Relaxed structures from a DFT study of these cases:
- methoxo(methyl)bis(methylcyclopentadienyl)hafnium adsorbed on a full inhibitor layer of acetylacetone (enol) (bound by Hacac + NH2* → C5H7O2* + NH3; 3.4 per nm²) on amorphous Si3N4 with 4.3 NH2 and 4.3 NH per nm²
- the reaction [C5H7O2]* + Hf(MeCp)2Me(OMe) → Me* + [C5H7O2]Hf(MeCp)2(OMe) (Hf(MeCp)2Me(OMe) = methoxo(methyl)bis(methylcyclopentadienyl)hafnium) at a full inhibitor layer of acetylacetone (enol) (bound by Hacac + NH2* → C5H7O2* + NH3; 3.4 per nm²) on amorphous Si3N4 with 4.3 NH2 and 4.3 NH per nm²
- the reaction N-H* + Hf(MeCp)2Me(OMe) → N-Hf(MeCp)2(OMe)* + CH4 (Hf(MeCp)2Me(OMe) = methoxo(methyl)bis(methylcyclopentadienyl)hafnium) at a full inhibitor layer of acetylacetone (enol) (bound by Hacac + NH2* → C5H7O2* + NH3; 3.4 per nm²) on amorphous Si3N4 with 4.3 NH2 and 4.3 NH per nm²
- the reaction N-H* + Hf(MeCp)2Me(OMe) → N-Hf(MeCp)2Me* + MeOH (Hf(MeCp)2Me(OMe) = methoxo(methyl)bis(methylcyclopentadienyl)hafnium) at a full inhibitor layer of acetylacetone (enol) (bound by Hacac + NH2* → C5H7O2* + NH3; 3.4 per nm²) on amorphous Si3N4 with 4.3 NH2 and 4.3 NH per nm²
- methoxo(methyl)bis(methylcyclopentadienyl)hafnium adsorbed on a full inhibitor layer of acetylacetone (enol) (bound by Hacac + NH2* → C5H7O2* + NH3; 3.4 per nm²), less one molecule per cell, on amorphous Si3N4 with 4.3 NH2 and 4.3 NH per nm²
- the reaction N-H* + Hf(MeCp)2Me(OMe) → N-Hf(MeCp)2(OMe)* + CH4 (Hf(MeCp)2Me(OMe) = methoxo(methyl)bis(methylcyclopentadienyl)hafnium) at a full inhibitor layer of acetylacetone (enol) (bound by Hacac + NH2* → C5H7O2* + NH3; 3.4 per nm²), less one molecule per cell, on amorphous Si3N4 with 4.3 NH2 and 4.3 NH per nm²
- the reaction N-H* + Hf(MeCp)2Me(OMe) → N-Hf(MeCp)2Me* + MeOH (Hf(MeCp)2Me(OMe) = methoxo(methyl)bis(methylcyclopentadienyl)hafnium) at a full inhibitor layer of acetylacetone (enol) (bound by Hacac + NH2* → C5H7O2* + NH3; 3.4 per nm²), less one molecule per cell, on amorphous Si3N4 with 4.3 NH2 and 4.3 NH per nm²
- the reaction [C5H7O2]* + Hf(MeCp)2Me(OMe) → Me* + [C5H7O2]Hf(MeCp)2(OMe) (Hf(MeCp)2Me(OMe) = methoxo(methyl)bis(methylcyclopentadienyl)hafnium) at a full inhibitor layer of acetylacetone (enol) (bound by Hacac + NH2* → C5H7O2* + NH3; 3.4 per nm²), less one molecule per cell, on amorphous Si3N4 with 4.3 NH2 and 4.3 NH per nm²

They can include metastable forms and reference structures, such as a clean host or a free molecule. Learned potentials proposed many of the starting structures, and made any amorphous part.

A slab (C34H68HfN42O9Si31), relaxed in r2SCAN+rVV10 with the first 39 atoms held:
185
Lattice="10.7284 0 0 0.5929 10.8538 0 0 0 30" pbc="T T F"
H 2.188 4.547 6
H 5.754 2.33 6.18
H 10.494 4.261 6.169
H 3.997 7.335 6.398
H 6.981 8.052 6.418
H 3.483 2.948 6.589
H 6.258 10.457 6.727
H 5.228 4.859 6.786
Si 1.007 4.577 6.898
H 1.956 8.568 7.009
H 10.335 1.802 7.178
N 3.734 6.919 7.282
Si 5.192 1.868 7.478
N 3.711 2.662 7.536
N 8.811 6.255 7.483
H 2.967 10.382 7.474
N 5.474 0.144 7.553
H 8.732 0.884 7.606
H 11.187 8.916 7.608
N 0.959 6.191 7.706
Si 7.428 7.49 7.714
N 8.138 0.096 7.828
Si 4.791 5.75 7.882
Si 2.231 7.385 7.867
N 10.335 8.554 8.019
N 1.193 3.546 8.275
Si 10.277 6.88 8.401
N 3.258 10.443 8.433
Si 10.619 2.415 8.501
N 6.178 6.616 8.522
Si 6.697 0.455 8.707
N 6.376 2.136 8.839
Si 2.889 3.427 8.774
Si 9.291 9.658 8.783
Si 8.696 4.95 8.914
N 7.897 8.588 8.904
N 9.094 3.269 8.985
N 3.942 4.813 9.137
N 2.371 7.853 9.543
N 0.546 1.133 9.548
Si 2.267 0.798 9.613
Si 3.489 9.265 9.637
Si 7.495 3.026 9.84
N 9.794 5.967 9.786
N 7.275 4.739 9.897
N 3.069 2.274 10.005
N 4.988 8.64 10.021
Si 6.647 8.92 10.044
Si 6.427 6.2 10.216
N 7.116 10.531 10.348
N 9.66 10.513 10.31
Si 3.932 5.099 10.823
N 3.434 10.571 10.806
Si 10.543 0.256 10.886
Si 1.966 7.076 11.108
N 7.05 7.585 11.091
N 5.014 6.292 11.244
N 2.314 5.343 11.319
Si 10.026 5.755 11.449
N 7.773 2.437 11.451
Si 8.444 10.346 11.51
Si 3.668 2.451 11.618
N 4.656 3.794 11.6
Si 4.706 7.955 11.635
N 0.98 9.683 11.629
N 11.107 7.056 11.74
N 10.514 4.11 11.778
N 3.039 7.991 12.144
N 4.757 1.271 12.195
N 10.502 1.363 12.238
Si 9.43 2.764 12.278
Si 1.418 4.227 12.331
Si 4.398 10.703 12.262
Si 10.655 8.57 12.43
N 8.971 8.862 12.365
Si 6.455 1.72 12.536
H 5.1 4.063 12.468
N 8.728 6.031 12.535
Si 7.933 7.516 12.521
N 2.225 2.708 12.595
N 5.292 9.278 12.606
N 7.435 0.392 12.914
Si 2.158 9.354 12.868
Si 1.272 1.371 13.195
H 8.53 5.286 13.198
N 2.953 10.838 13.309
H 5.329 9.089 13.611
O 6.252 2.861 13.737
H 3.686 5.993 13.704
H 7.758 10.654 13.69
N 9.051 3.228 13.869
O 1.185 4.865 13.882
O 7.003 7.586 13.918
N 0.879 8.778 13.883
H 3.765 4.277 14.17
H 9.777 3.696 14.408
H 8.608 2.541 14.463
C 3.474 5.278 14.502
H 6.254 5.199 14.557
H 1.011 8.075 14.599
O 0.712 1.611 14.74
H 9.493 0.021 14.841
C 2.028 5.258 14.83
O 5.529 0.248 14.898
C 6.299 3.121 15.042
H 9.333 8.535 14.955
H 9.313 6.775 15.055
O 4.431 8.127 15.102
H 3.338 1.808 15.232
C 7.399 7.704 15.193
C 6.62 4.544 15.348
H 7.706 4.668 15.408
H 4.06 5.548 15.373
C 8.86 7.686 15.454
C 9.226 0.18 15.887
C 1.375 1.31 15.877
C 5.65 0.864 15.96
H 9.048 1.25 16.015
C 2.661 2.026 16.062
C 6.072 2.239 16.053
H 2.47 3.103 16.059
O 10.099 4.781 16.094
C 1.591 5.608 16.072
C 5.067 7.94 16.138
H 8.912 10.484 16.136
C 6.506 7.818 16.212
H 6.2 4.846 16.306
H 9.075 7.766 16.516
C 10.998 5.433 16.631
H 2.343 6.012 16.736
C 0.881 0.446 16.792
C 10.928 10.598 16.804
H 3.137 1.758 17.002
H 6.154 2.655 17.049
H 4.994 10.443 17.11
H 6.939 7.813 17.205
C 5.306 0.178 17.259
H 3.312 8.169 17.359
C 4.336 7.81 17.459
H 6.708 10.342 17.517
H 1.513 0.241 17.648
H 9.242 3.17 17.647
O 10.736 9.705 17.633
H 4.32 6.755 17.757
H 10.897 7.17 17.894
C 10.78 6.084 17.974
H 5.18 0.876 18.085
H 4.849 8.347 18.258
C 8.495 2.939 18.392
H 9.788 5.845 18.351
H 8.604 0.717 18.626
H 0.75 2.998 18.609
H 0.803 5.74 18.688
C 8.154 1.66 18.9
H 7.665 4.953 18.861
C 7.651 3.884 19.019
H 0.163 0.545 19.556
C 0.691 2.719 19.651
C 7.093 1.829 19.821
C 6.775 3.205 19.905
C 0.369 1.426 20.146
H 6.626 1.04 20.393
H 4.723 3.495 20.467
H 1.102 4.623 20.732
H 5.749 4.918 20.673
H 9.475 5.782 20.67
Hf 9.166 2.891 20.802
C 0.88 3.567 20.76
C 5.722 3.832 20.761
C 9.076 5.065 21.394
C 0.402 1.467 21.562
H 8.041 5.359 21.601
H 5.851 3.582 21.816
C 0.695 2.797 21.937
H 10.82 10.432 22.028
H 9.641 5.2 22.322
O 8.398 2.214 22.44
C 0.162 0.317 22.482
H 6.526 1.373 22.691
H 1.694 10.665 22.72
H 0.736 3.168 22.95
C 7.45 1.595 23.243
H 10.443 0.65 23.417
H 7.836 0.651 23.646
H 7.19 2.241 24.089

A slab (C34H68HfN42O9Si31), relaxed in r2SCAN+rVV10 with the first 39 atoms held:
185
Lattice="10.7284 0 0 0.5929 10.8538 0 0 0 30" pbc="T T F"
H 2.188 4.547 6
H 5.754 2.33 6.18
H 10.494 4.261 6.169
H 3.997 7.335 6.398
H 6.981 8.052 6.418
H 3.483 2.948 6.589
H 6.258 10.457 6.727
H 5.228 4.859 6.786
Si 1.007 4.577 6.898
H 1.956 8.568 7.009
H 10.335 1.802 7.178
N 3.734 6.919 7.282
Si 5.192 1.868 7.478
N 3.711 2.662 7.536
N 8.811 6.255 7.483
H 2.967 10.382 7.474
N 5.474 0.144 7.553
H 8.732 0.884 7.606
H 11.187 8.916 7.608
N 0.959 6.191 7.706
Si 7.428 7.49 7.714
N 8.138 0.096 7.828
Si 4.791 5.75 7.882
Si 2.231 7.385 7.867
N 10.335 8.554 8.019
N 1.193 3.546 8.275
Si 10.277 6.88 8.401
N 3.258 10.443 8.433
Si 10.619 2.415 8.501
N 6.178 6.616 8.522
Si 6.697 0.455 8.707
N 6.376 2.136 8.839
Si 2.889 3.427 8.774
Si 9.291 9.658 8.783
Si 8.696 4.95 8.914
N 7.897 8.588 8.904
N 9.094 3.269 8.985
N 3.942 4.813 9.137
N 2.371 7.853 9.543
N 0.546 1.132 9.547
Si 2.267 0.798 9.612
Si 3.489 9.265 9.636
Si 7.494 3.026 9.839
N 9.794 5.967 9.786
N 7.275 4.739 9.897
N 3.071 2.273 10.003
N 4.988 8.64 10.018
Si 6.647 8.92 10.043
Si 6.427 6.201 10.215
N 7.117 10.531 10.348
N 9.661 10.511 10.312
Si 3.931 5.1 10.824
N 3.433 10.571 10.804
Si 10.544 0.254 10.887
Si 1.966 7.078 11.11
N 7.051 7.586 11.091
N 5.014 6.294 11.244
N 2.314 5.345 11.324
Si 10.025 5.754 11.449
N 7.773 2.438 11.452
Si 8.444 10.344 11.512
Si 3.67 2.454 11.616
N 4.659 3.796 11.599
Si 4.708 7.957 11.633
N 0.98 9.682 11.63
N 11.106 7.056 11.742
N 10.513 4.109 11.779
N 3.041 7.993 12.143
N 4.759 1.272 12.192
N 10.505 1.362 12.239
Si 9.431 2.762 12.279
Si 1.416 4.23 12.336
Si 4.399 10.704 12.259
Si 10.655 8.569 12.434
N 8.971 8.861 12.371
Si 6.455 1.72 12.534
H 5.097 4.065 12.47
N 8.726 6.03 12.534
Si 7.931 7.515 12.522
N 2.229 2.712 12.59
N 5.296 9.281 12.601
N 7.434 0.392 12.915
Si 2.16 9.355 12.869
Si 1.278 1.376 13.19
H 8.524 5.281 13.192
N 2.955 10.841 13.306
H 5.325 9.091 13.606
O 6.237 2.853 13.743
H 3.632 6.056 13.728
H 7.754 10.655 13.691
N 9.049 3.213 13.872
O 1.17 4.853 13.892
O 6.993 7.583 13.915
N 0.882 8.777 13.883
H 3.762 4.336 14.165
H 9.776 3.673 14.418
H 8.617 2.514 14.46
H 6.271 5.188 14.529
C 3.444 5.323 14.516
H 1.008 8.089 14.615
O 0.743 1.636 14.739
H 9.517 0.021 14.759
C 1.999 5.255 14.848
O 5.547 0.255 14.926
C 6.336 3.119 15.042
H 9.355 8.412 14.967
H 9.251 6.658 15.083
O 4.423 8.183 15.085
H 3.377 1.868 15.244
C 7.38 7.678 15.195
C 6.634 4.55 15.334
H 7.717 4.684 15.412
H 4.029 5.595 15.388
C 8.837 7.592 15.469
C 9.303 0.106 15.825
C 1.425 1.288 15.852
C 5.708 0.868 15.984
H 9.142 1.165 16.037
C 2.685 2.039 16.074
C 6.164 2.234 16.063
H 2.462 3.109 16.104
O 10.093 4.656 16.147
C 1.555 5.569 16.097
C 5.047 7.995 16.128
H 8.996 10.395 16.066
C 6.483 7.825 16.208
H 6.191 4.861 16.278
H 9.05 7.673 16.531
C 11.052 10.436 16.636
C 0.972 0.338 16.697
C 10.976 5.336 16.672
H 2.299 5.989 16.763
H 3.164 1.753 17.009
H 6.285 2.649 17.056
H 6.91 7.803 17.203
H 4.965 10.59 17.18
C 5.355 0.197 17.289
H 3.283 8.269 17.324
O 10.928 9.418 17.32
C 4.302 7.902 17.443
H 1.619 0.075 17.524
H 6.665 10.247 17.474
H 4.273 6.855 17.765
H 10.862 7.056 17.949
C 10.758 5.969 18.026
H 5.371 0.874 18.141
H 9.208 2.417 18.139
H 4.813 8.453 18.236
H 9.769 5.713 18.403
H 9.135 10.669 18.424
H 0.794 5.629 18.73
H 0.946 2.245 18.795
C 8.58 1.994 18.909
C 8.209 0.635 19.045
H 2.308 10.353 19.587
H 9.858 8.73 19.719
H 3.232 0.347 19.925
C 0.911 2.266 19.876
H 7.437 9.298 19.931
C 7.965 2.712 19.965
H 8.048 3.773 20.148
C 7.367 0.504 20.176
H 0.81 8.461 20.193
C 2.253 0.08 20.338
H 10.534 4.156 20.309
C 10.57 8.834 20.547
C 1.495 1.303 20.74
C 7.224 1.793 20.743
C 0.323 3.284 20.676
C 7.34 10.092 20.674
H 6.276 10.234 20.881
Hf 9.682 1.186 20.996
O 10.673 10.155 20.969
H 3.008 10.284 21.198
H 10.24 8.198 21.377
H 6.65 2.03 21.626
H 7.807 9.736 21.596
C 0.488 2.924 22.025
C 1.205 1.699 22.061
H 10.855 3.47 22.882
H 1.473 1.147 22.951
C 8.909 1.26 23.113
H 8.069 0.57 23.247
H 8.564 2.247 23.438
H 9.697 0.951 23.807

A slab (C34H68HfN42O9Si31), relaxed in r2SCAN+rVV10 with the first 39 atoms held:
185
Lattice="10.7284 0 0 0.5929 10.8538 0 0 0 30" pbc="T T F"
H 2.188 4.547 6
H 5.754 2.33 6.18
H 10.494 4.261 6.169
H 3.997 7.335 6.398
H 6.981 8.052 6.418
H 3.483 2.948 6.589
H 6.258 10.457 6.727
H 5.228 4.859 6.786
Si 1.007 4.577 6.898
H 1.956 8.568 7.009
H 10.335 1.802 7.178
N 3.734 6.919 7.282
Si 5.192 1.868 7.478
N 3.711 2.662 7.536
N 8.811 6.255 7.483
H 2.967 10.382 7.474
N 5.474 0.144 7.553
H 8.732 0.884 7.606
H 11.187 8.916 7.608
N 0.959 6.191 7.706
Si 7.428 7.49 7.714
N 8.138 0.096 7.828
Si 4.791 5.75 7.882
Si 2.231 7.385 7.867
N 10.335 8.554 8.019
N 1.193 3.546 8.275
Si 10.277 6.88 8.401
N 3.258 10.443 8.433
Si 10.619 2.415 8.501
N 6.178 6.616 8.522
Si 6.697 0.455 8.707
N 6.376 2.136 8.839
Si 2.889 3.427 8.774
Si 9.291 9.658 8.783
Si 8.696 4.95 8.914
N 7.897 8.588 8.904
N 9.094 3.269 8.985
N 3.942 4.813 9.137
N 2.371 7.853 9.543
N 0.545 1.133 9.549
Si 2.266 0.797 9.613
Si 3.489 9.265 9.637
Si 7.496 3.026 9.839
N 9.794 5.967 9.786
N 7.275 4.739 9.897
N 3.069 2.273 10.004
N 4.988 8.64 10.019
Si 6.647 8.92 10.044
Si 6.427 6.2 10.216
N 7.116 10.531 10.347
N 9.661 10.512 10.312
Si 3.931 5.099 10.823
N 3.433 10.571 10.805
Si 10.543 0.255 10.889
Si 1.965 7.077 11.109
N 7.05 7.585 11.092
N 5.014 6.292 11.244
N 2.313 5.344 11.321
N 7.776 2.434 11.449
Si 10.025 5.755 11.449
Si 8.445 10.344 11.512
Si 3.668 2.452 11.617
N 4.656 3.794 11.597
Si 4.706 7.956 11.635
N 0.98 9.682 11.631
N 11.107 7.056 11.741
N 10.513 4.109 11.777
N 3.039 7.991 12.144
N 4.757 1.27 12.193
N 10.503 1.362 12.242
Si 9.431 2.763 12.28
Si 1.416 4.226 12.332
Si 4.398 10.703 12.261
Si 10.655 8.57 12.434
N 8.972 8.861 12.367
Si 6.455 1.719 12.528
H 5.1 4.061 12.464
N 8.728 6.031 12.534
Si 7.932 7.517 12.523
N 2.226 2.708 12.593
N 5.294 9.279 12.604
N 7.431 0.391 12.913
Si 2.158 9.354 12.871
Si 1.275 1.372 13.199
H 8.53 5.285 13.198
N 2.954 10.838 13.309
H 5.328 9.088 13.608
O 6.251 2.868 13.718
H 3.662 6.008 13.691
H 7.751 10.656 13.691
N 9.052 3.226 13.873
O 1.174 4.858 13.886
O 7.003 7.589 13.919
N 0.88 8.778 13.885
H 3.762 4.292 14.155
H 9.781 3.689 14.412
H 8.613 2.535 14.465
H 6.28 5.214 14.473
C 3.464 5.29 14.49
H 1.008 8.082 14.609
O 0.725 1.617 14.745
H 9.478 0.058 14.816
C 2.02 5.252 14.831
O 5.551 0.27 14.925
C 6.304 3.15 15.017
H 9.349 8.491 14.974
H 9.29 6.731 15.076
O 4.429 8.148 15.085
H 3.351 1.802 15.242
C 7.394 7.703 15.197
C 6.614 4.581 15.295
H 7.697 4.704 15.397
H 4.056 5.565 15.355
C 8.853 7.652 15.469
C 9.232 0.18 15.872
C 1.388 1.292 15.877
C 5.696 0.898 15.978
H 9.07 1.247 16.043
C 6.096 2.282 16.042
C 2.674 2.004 16.077
H 2.486 3.082 16.097
C 1.599 5.584 16.082
C 5.059 7.978 16.129
H 8.916 10.484 16.115
O 10.107 4.744 16.165
H 6.156 4.911 16.225
C 6.498 7.843 16.21
H 9.06 7.729 16.533
C 0.298 5.385 16.682
H 2.363 5.985 16.733
C 10.946 10.548 16.75
C 0.894 0.406 16.77
H 3.151 1.714 17.01
H 6.187 2.713 17.031
H 6.927 7.846 17.204
H 5.084 10.497 17.195
C 5.407 0.224 17.296
H 3.307 8.264 17.342
C 4.318 7.873 17.445
O 10.767 9.605 17.522
H 6.812 10.381 17.52
H 1.525 0.176 17.621
H 4.263 6.817 17.736
H 9.002 3.194 17.776
H 10.774 7.097 17.937
C 10.862 6.01 18.045
H 5.327 0.928 18.123
H 7.759 5.469 18.28
H 4.846 8.384 18.252
H 9.979 5.618 18.545
C 8.368 2.823 18.572
H 0.647 2.869 18.597
H 6.066 5.084 18.588
H 8.841 0.636 18.678
H 1.017 5.834 18.662
C 8.275 1.483 19.036
C 7.076 5.031 19.009
C 7.432 3.608 19.29
H 0.308 0.44 19.703
C 0.679 2.647 19.654
H 7.084 5.648 19.908
C 7.293 1.444 20.048
C 0.486 1.364 20.238
C 6.787 2.752 20.22
H 7.013 0.573 20.623
H 1.014 4.632 20.607
C 0.875 3.567 20.703
H 9.279 5.652 20.787
Hf 9.234 2.739 20.942
H 6.041 3.058 20.94
C 9.032 4.901 21.543
C 0.608 1.486 21.645
C 0.823 2.852 21.927
H 8.003 5.093 21.867
H 11.258 10.397 22.267
H 9.681 5.091 22.404
C 0.513 0.387 22.649
O 8.629 2.006 22.63
H 1.509 0.018 22.913
H 6.628 1.529 22.876
H 0.903 3.281 22.916
C 7.593 1.488 23.4
H 10.759 0.738 23.562
H 7.794 0.442 23.664
H 7.493 2.056 24.331

A slab (C29H63HfN43O7Si31), relaxed in r2SCAN+rVV10 with the first 39 atoms held:
174
Lattice="10.7284 0 0 0.5929 10.8538 0 0 0 30" pbc="T T F"
H 2.188 4.547 6
H 5.754 2.33 6.18
H 10.494 4.261 6.169
H 3.997 7.335 6.398
H 6.981 8.052 6.418
H 3.483 2.948 6.589
H 6.258 10.457 6.727
H 5.228 4.859 6.786
Si 1.007 4.577 6.898
H 1.956 8.568 7.009
H 10.335 1.802 7.178
N 3.734 6.919 7.282
Si 5.192 1.868 7.478
N 3.711 2.662 7.536
N 8.811 6.255 7.483
H 2.967 10.382 7.474
N 5.474 0.144 7.553
H 8.732 0.884 7.606
H 11.187 8.916 7.608
N 0.959 6.191 7.706
Si 7.428 7.49 7.714
N 8.138 0.096 7.828
Si 4.791 5.75 7.882
Si 2.231 7.385 7.867
N 10.335 8.554 8.019
N 1.193 3.546 8.275
Si 10.277 6.88 8.401
N 3.258 10.443 8.433
Si 10.619 2.415 8.501
N 6.178 6.616 8.522
Si 6.697 0.455 8.707
N 6.376 2.136 8.839
Si 2.889 3.427 8.774
Si 9.291 9.658 8.783
Si 8.696 4.95 8.914
N 7.897 8.588 8.904
N 9.094 3.269 8.985
N 3.942 4.813 9.137
N 2.371 7.853 9.543
Si 2.267 0.796 9.614
N 0.549 1.14 9.551
Si 3.491 9.26 9.63
Si 7.498 3.024 9.844
N 9.78 5.977 9.791
N 7.276 4.738 9.896
N 3.069 2.27 10.008
N 4.987 8.624 10.001
Si 6.643 8.923 10.039
Si 6.426 6.196 10.217
N 7.108 10.534 10.337
N 9.653 10.546 10.298
Si 3.936 5.087 10.83
N 3.432 10.56 10.803
Si 10.536 0.269 10.883
Si 1.972 7.073 11.103
N 7.04 7.588 11.101
N 5.017 6.284 11.25
N 2.315 5.343 11.317
Si 10.018 5.764 11.448
N 7.788 2.446 11.459
Si 8.438 10.362 11.499
Si 3.66 2.45 11.629
N 4.647 3.787 11.607
Si 4.721 7.949 11.621
N 0.982 9.685 11.593
N 0.388 7.054 11.737
N 10.496 4.118 11.79
N 3.049 7.997 12.135
N 4.735 1.266 12.237
N 10.498 1.361 12.252
Si 9.425 2.766 12.296
Si 1.409 4.238 12.331
N 8.991 8.879 12.305
Si 4.381 10.706 12.258
Si 10.657 8.578 12.403
H 5.124 3.979 12.486
N 8.713 6.04 12.545
Si 7.962 7.548 12.512
Si 6.456 1.748 12.554
N 2.213 2.721 12.6
N 5.267 9.282 12.586
Si 2.149 9.364 12.835
N 7.384 0.365 12.9
Si 1.269 1.383 13.205
N 2.939 10.839 13.307
H 8.929 5.644 13.457
H 5.795 9.289 13.452
H 3.543 6.179 13.75
H 7.797 10.645 13.719
N 6.206 2.851 13.839
N 9.058 3.108 13.938
O 1.146 4.906 13.856
H 6.336 5.368 13.899
N 0.877 8.788 13.853
O 7.195 7.861 13.959
H 7.088 3.214 14.199
H 9.639 3.807 14.392
H 3.749 4.54 14.375
H 9.011 2.292 14.536
H 5.616 2.494 14.58
C 3.337 5.528 14.605
H 0.975 8.091 14.58
O 0.754 1.641 14.76
C 1.87 5.452 14.818
C 6.591 5.746 14.891
C 6.525 7.221 14.915
H 10.336 10.746 14.881
H 7.614 5.426 15.11
H 3.424 1.725 15.203
O 6.162 10.171 15.222
O 9.723 5.592 15.428
H 3.831 5.944 15.478
H 5.918 5.307 15.622
C 1.441 1.401 15.899
H 2.631 3.159 15.875
C 1.281 5.938 15.949
C 5.824 7.905 15.861
C 9.971 10.831 15.904
H 8.971 0.981 16.044
C 2.764 2.082 16.003
C 5.638 9.336 15.969
H 9.181 10.1 16.078
C 10.586 5.981 16.222
H 7.172 3.565 16.395
H 3.688 9.9 16.547
H 5.332 7.297 16.61
H 6.116 1.107 16.689
H 1.942 6.349 16.704
C 0.953 0.609 16.877
C 11.08 10.62 16.891
H 3.242 1.888 16.962
C 4.666 9.782 17.028
H 4.469 4.497 17.13
C 7.421 2.855 17.166
C 6.852 1.569 17.335
H 4.95 10.753 17.432
C 10.184 6.58 17.541
H 10.423 7.65 17.555
H 9.113 6.453 17.696
H 1.578 0.485 17.753
H 6.835 5.601 17.849
H 4.553 9.058 17.835
O 11.001 9.744 17.75
C 4.804 4.709 18.137
C 8.376 3.049 18.188
H 8.966 3.939 18.348
H 10.741 6.127 18.364
C 7.462 0.953 18.457
C 6.041 5.303 18.516
H 8.536 9.731 18.545
H 2.427 3.258 18.575
H 6.805 10.084 18.711
C 8.393 1.88 18.984
C 7.806 10.428 18.97
Hf 6.082 2.91 19.293
C 4.039 4.483 19.313
H 1.929 4.791 19.28
C 2.64 3.966 19.377
O 4.709 1.581 19.554
H 2.778 0.877 19.669
H 9.011 1.713 19.852
C 6.071 5.372 19.918
H 7.908 10.386 20.056
C 3.745 0.796 20.179
H 4.635 10.595 20.174
H 2.443 3.471 20.328
C 4.837 4.863 20.406
H 6.889 5.736 20.521
H 3.602 1.104 21.222
C 6.901 2.743 21.383
H 4.559 4.774 21.446
H 7.2 1.709 21.585
H 7.772 3.373 21.588
H 6.134 3.008 22.118

A slab (C29H63HfN43O7Si31), relaxed in r2SCAN+rVV10 with the first 39 atoms held:
174
Lattice="10.7284 0 0 0.5929 10.8538 0 0 0 30" pbc="T T F"
H 2.188 4.547 6
H 5.754 2.33 6.18
H 10.494 4.261 6.169
H 3.997 7.335 6.398
H 6.981 8.052 6.418
H 3.483 2.948 6.589
H 6.258 10.457 6.727
H 5.228 4.859 6.786
Si 1.007 4.577 6.898
H 1.956 8.568 7.009
H 10.335 1.802 7.178
N 3.734 6.919 7.282
Si 5.192 1.868 7.478
N 3.711 2.662 7.536
N 8.811 6.255 7.483
H 2.967 10.382 7.474
N 5.474 0.144 7.553
H 8.732 0.884 7.606
H 11.187 8.916 7.608
N 0.959 6.191 7.706
Si 7.428 7.49 7.714
N 8.138 0.096 7.828
Si 4.791 5.75 7.882
Si 2.231 7.385 7.867
N 10.335 8.554 8.019
N 1.193 3.546 8.275
Si 10.277 6.88 8.401
N 3.258 10.443 8.433
Si 10.619 2.415 8.501
N 6.178 6.616 8.522
Si 6.697 0.455 8.707
N 6.376 2.136 8.839
Si 2.889 3.427 8.774
Si 9.291 9.658 8.783
Si 8.696 4.95 8.914
N 7.897 8.588 8.904
N 9.094 3.269 8.985
N 3.942 4.813 9.137
N 2.371 7.853 9.543
N 0.548 1.138 9.546
Si 2.267 0.796 9.614
Si 3.491 9.26 9.63
Si 7.498 3.026 9.845
N 9.783 5.975 9.792
N 7.274 4.74 9.893
N 3.066 2.271 10.01
N 4.985 8.622 10
Si 6.641 8.922 10.038
Si 6.426 6.198 10.217
N 7.104 10.534 10.336
N 9.647 10.545 10.297
Si 3.936 5.087 10.828
N 3.433 10.56 10.803
Si 10.53 0.272 10.875
Si 1.971 7.073 11.104
N 7.038 7.59 11.101
N 2.315 5.343 11.311
N 5.017 6.283 11.251
N 7.79 2.461 11.464
Si 10.02 5.768 11.451
Si 8.433 10.36 11.498
Si 3.66 2.447 11.632
N 4.643 3.787 11.61
Si 4.72 7.948 11.623
N 0.978 9.691 11.589
N 0.387 7.058 11.741
N 10.506 4.129 11.809
N 3.047 7.995 12.138
N 4.739 1.267 12.239
N 10.49 1.368 12.237
Si 9.426 2.775 12.294
Si 1.423 4.238 12.335
N 8.984 8.876 12.309
Si 4.384 10.707 12.258
Si 10.653 8.584 12.403
H 5.124 3.983 12.486
N 8.704 6.033 12.536
Si 7.954 7.542 12.517
Si 6.459 1.755 12.558
N 2.211 2.712 12.605
N 5.265 9.281 12.587
Si 2.147 9.366 12.828
N 7.39 0.372 12.895
Si 1.26 1.372 13.192
N 2.938 10.84 13.305
H 8.889 5.612 13.441
H 5.803 9.292 13.448
H 3.763 5.973 13.733
H 7.775 10.646 13.703
N 6.212 2.858 13.847
N 9.073 3.134 13.945
O 1.228 4.916 13.863
N 0.874 8.799 13.854
O 7.172 7.834 13.953
H 7.089 3.243 14.195
H 6.362 5.307 14.203
H 9.704 3.805 14.377
H 3.791 4.344 14.411
H 9.043 2.309 14.532
H 1.005 8.068 14.54
H 5.647 2.488 14.602
C 3.475 5.373 14.602
O 0.662 1.582 14.728
C 2.003 5.453 14.79
H 10.225 10.852 14.895
C 6.588 7.263 15.005
C 6.713 5.792 15.116
O 6.263 10.229 15.12
H 7.767 5.533 15.248
H 3.291 1.607 15.329
O 9.881 5.79 15.397
H 3.993 5.765 15.474
C 9.13 0.005 15.857
H 8.418 0.838 15.889
C 1.254 1.406 15.921
H 2.519 3.1 15.886
C 1.455 6.087 15.866
C 5.932 8.016 15.93
H 6.157 5.409 15.969
C 5.793 9.459 15.965
H 9.126 9.953 15.978
C 2.598 2.024 16.068
C 10.768 6.309 16.082
H 7.225 2.67 16.63
H 2.143 6.524 16.58
H 5.498 7.471 16.758
H 3.921 9.962 16.823
C 0.637 0.773 16.948
C 10.059 0.131 17.036
H 10.888 8.237 17.015
H 3.006 1.865 17.061
C 4.98 10.009 17.105
H 4.913 3.925 17.178
C 10.422 7.265 17.191
H 4.654 0.194 17.28
H 9.343 7.395 17.267
C 6.561 2.448 17.454
H 9.017 4.836 17.53
C 5.353 3.118 17.746
H 1.179 0.754 17.886
H 5.105 9.425 18.018
H 10.816 6.901 18.143
O 10.287 10.553 18.131
H 6.467 6.141 18.217
H 9.532 2.322 18.335
H 7.604 0.785 18.523
C 6.773 1.475 18.463
C 9.084 4.496 18.553
C 4.795 2.561 18.927
C 9.345 3.173 18.972
H 4.958 5.641 19
H 3.118 3.881 19.142
C 6.045 5.691 19.122
C 5.68 1.545 19.359
H 2.76 2.197 19.518
C 3.525 2.976 19.596
Hf 6.978 3.688 19.619
C 8.91 5.286 19.717
H 8.686 6.341 19.737
H 6.247 6.392 19.94
H 5.559 0.952 20.254
C 9.302 3.122 20.385
H 9.515 1.005 20.61
H 3.69 3.171 20.657
C 9.044 4.444 20.839
C 9.532 1.906 21.225
O 6.249 3.585 21.415
H 10.508 1.955 21.716
H 8.943 4.743 21.872
H 8.78 1.804 22.01
C 6.374 3.941 22.756
H 6.563 5.016 22.871
H 7.199 3.4 23.236
H 5.454 3.699 23.299
